Relaxed surfaces of Sr5Ti3Si16N28 (P-43m)

Miller indices refer to the conventional cell with roughly a = 8.4 Å. A slab's termination, or an adsorbate's site, needn't be the most stable one. Unless it was free, the lattice is the bulk crystal's, which may come from another functional.

A (110) slab (56 N, 32 Si, 10 Sr and 6 Ti atoms, net moment 4 μB), relaxed in r2SCAN with the first 40 atoms held:
104
Lattice="8.3301 0 0 0.0182 11.7869 0 0 0 27.1579" pbc="T T F"
Ti 0.026 0 12.109
Si 5.159 1.403 12.109
N 6.243 2.934 12.109
Sr 2.099 2.96 12.109
Si 5.116 4.457 12.109
N 2.368 5.885 12.109
N 5.978 5.896 12.109
Sr 8.338 5.891 12.109
Si 5.111 7.331 12.109
Sr 2.083 8.822 12.109
N 6.248 8.852 12.109
Si 5.18 10.38 12.109
N 2.177 11.783 12.109
N 6.185 11.784 12.109
Si 3.171 0.004 13.517
N 4.166 1.415 13.525
Si 3.234 5.89 13.546
N 4.178 10.366 13.524
N 0.004 1.489 13.588
N 4.178 4.432 13.571
N 4.168 7.355 13.568
N 0.017 10.294 13.587
Si 7.32 2.897 13.668
Si 7.325 8.893 13.672
N 0.009 4.224 13.779
N 8.335 7.558 13.781
Si 1.016 1.561 14.997
N 6.268 2.952 15.05
N 2.078 8.834 15.046
Ti 4.179 8.859 15.034
Si 1.032 10.22 14.995
N 2.109 11.783 15.037
Sr 6.257 0.015 15.051
N 2.069 2.941 15.06
Ti 4.17 2.965 15.071
Si 1.023 4.326 15.111
N 2.1 5.89 15.068
Sr 6.266 5.908 15.055
Si 1.025 7.454 15.108
N 6.277 8.846 15.056
N 8.295 4.39 7.755
N 8.3 7.397 7.757
N 8.299 1.474 7.877
N 8.308 10.314 7.879
Si 7.561 2.935 7.952
Si 7.569 8.853 7.955
Sr 6.549 0.003 9.132
Si 1.089 1.481 9.146
N 6.222 2.872 9.093
Si 1.077 4.36 9.066
Sr 6.59 5.894 9.084
Si 1.083 7.425 9.067
N 6.231 8.915 9.096
Si 1.101 10.306 9.146
N 2.125 2.917 9.194
N 2.132 8.868 9.195
N 1.999 5.891 9.29
N 2.06 11.785 9.297
Ti 4.141 2.92 9.426
Ti 4.148 8.867 9.43
N 0.006 4.187 10.435
N 0.016 7.6 10.439
Si 7.33 2.867 10.55
N 8.331 1.463 10.621
N 4.175 4.458 10.639
Si 3.147 5.891 10.611
N 4.173 7.327 10.638
Si 7.338 8.92 10.551
N 8.342 10.324 10.624
Si 3.108 -0.001 10.651
N 4.165 1.387 10.694
N 4.182 10.399 10.697
N 0.022 1.584 16.386
N 0.044 10.198 16.39
Si 3.173 0.003 16.529
N 4.11 1.467 16.471
Si 7.292 2.914 16.479
N 0.038 4.325 16.543
N 4.193 4.485 16.511
Si 3.2 5.9 16.546
N 4.2 7.305 16.505
N 0.041 7.46 16.541
Si 7.304 8.877 16.483
N 4.124 10.324 16.466
Ti 8.29 5.893 17.709
N 6.188 2.934 17.829
N 6.198 8.852 17.829
N 6.013 11.786 17.757
Si 5.175 1.479 17.944
N 6.275 5.893 17.881
Sr 2.387 8.855 17.939
Si 5.188 10.308 17.942
N 2.265 0.007 17.992
Sr 2.374 2.934 17.954
Si 5.261 4.433 17.987
N 2.106 5.896 17.966
Si 5.262 7.355 17.98
Sr 8.241 0 18.305
Si 3.397 5.897 19.135
Si 3.513 0.002 19.153
N 4.158 1.507 19.314
N 4.134 4.438 19.255
N 4.138 7.352 19.252
N 4.169 10.281 19.31

A (110) slab (56 N, 32 Si, 10 Sr and 6 Ti atoms, net moment 0.4 μB), relaxed in r2SCAN with the first 52 atoms held:
104
Lattice="8.3301 0 0 0.0182 11.7869 0 0 0 25.7662" pbc="T T F"
N 0.009 4.224 10.509
N 8.335 7.558 10.508
Si 7.32 2.897 10.62
Si 7.325 8.893 10.616
N 0.004 1.489 10.7
N 4.178 4.432 10.717
Si 3.234 5.89 10.742
N 4.168 7.355 10.72
N 0.017 10.294 10.701
Si 3.171 0.004 10.771
N 4.166 1.415 10.763
N 4.178 10.366 10.764
Ti 0.026 0 12.179
Si 5.159 1.403 12.179
N 6.243 2.934 12.179
Sr 2.099 2.96 12.179
Si 5.116 4.457 12.179
N 2.368 5.885 12.179
N 5.978 5.896 12.179
Sr 8.338 5.891 12.179
Si 5.111 7.331 12.179
Sr 2.083 8.822 12.179
N 6.248 8.852 12.179
Si 5.18 10.38 12.179
N 2.177 11.783 12.179
N 6.185 11.784 12.179
Si 3.171 0.004 13.587
N 4.166 1.415 13.595
N 4.178 4.432 13.641
Si 3.234 5.89 13.616
N 4.168 7.355 13.638
N 4.178 10.366 13.594
N 0.004 1.489 13.658
Si 7.32 2.897 13.738
Si 7.325 8.893 13.742
N 0.017 10.294 13.657
N 0.009 4.224 13.849
N 8.335 7.558 13.85
Sr 6.257 0.015 15.12
Si 1.016 1.561 15.067
N 2.069 2.941 15.13
Ti 4.17 2.965 15.141
N 6.268 2.952 15.119
N 2.1 5.89 15.138
Sr 6.266 5.908 15.125
N 2.078 8.834 15.115
N 6.277 8.846 15.126
Ti 4.179 8.859 15.104
Si 1.032 10.22 15.065
N 2.109 11.783 15.107
Si 1.023 4.326 15.181
Si 1.025 7.454 15.178
N 4.108 1.439 7.822
N 4.116 4.442 7.818
N 8.312 4.367 7.801
N 4.127 7.336 7.826
N 8.316 7.421 7.799
N 4.114 10.339 7.818
N 8.309 1.47 7.926
N 8.319 10.318 7.927
Si 7.537 2.926 8.018
Si 3.402 5.891 7.972
Si 7.545 8.864 8.016
Si 3.401 11.785 7.967
Sr 6.295 0.002 8.889
Sr 6.371 5.896 8.871
Ti 4.123 2.952 8.955
Ti 4.127 8.832 8.958
Si 1.038 4.307 9.14
Si 1.039 7.477 9.141
Si 1.042 1.529 9.228
N 6.282 2.874 9.212
N 6.289 8.916 9.209
Si 1.054 10.257 9.229
N 2.071 -0.001 9.305
N 2.067 2.916 9.339
N 2.068 5.892 9.254
N 2.072 8.867 9.339
N 0.024 1.596 16.469
Si 7.294 2.92 16.53
Si 7.304 8.87 16.534
N 0.047 10.185 16.472
N 4.15 1.448 16.567
N 8.331 4.35 16.596
N 8.334 7.434 16.594
N 4.158 10.343 16.57
Si 3.138 0.004 16.733
N 4.11 4.462 16.707
N 4.114 7.321 16.707
Si 3.106 5.895 16.766
Ti 0.093 5.893 17.786
Sr 2.21 2.826 17.882
N 6.248 2.909 17.91
Sr 2.227 8.946 17.872
N 6.255 8.875 17.911
Si 5.101 1.529 18.041
N 1.938 5.894 18.008
Si 5.109 10.257 18.044
N 2.277 0.017 18.135
Si 5.246 4.377 18.069
N 6.157 5.89 18.135
Si 5.249 7.406 18.064
N 5.796 11.785 18.364
Sr 8.281 11.783 18.367
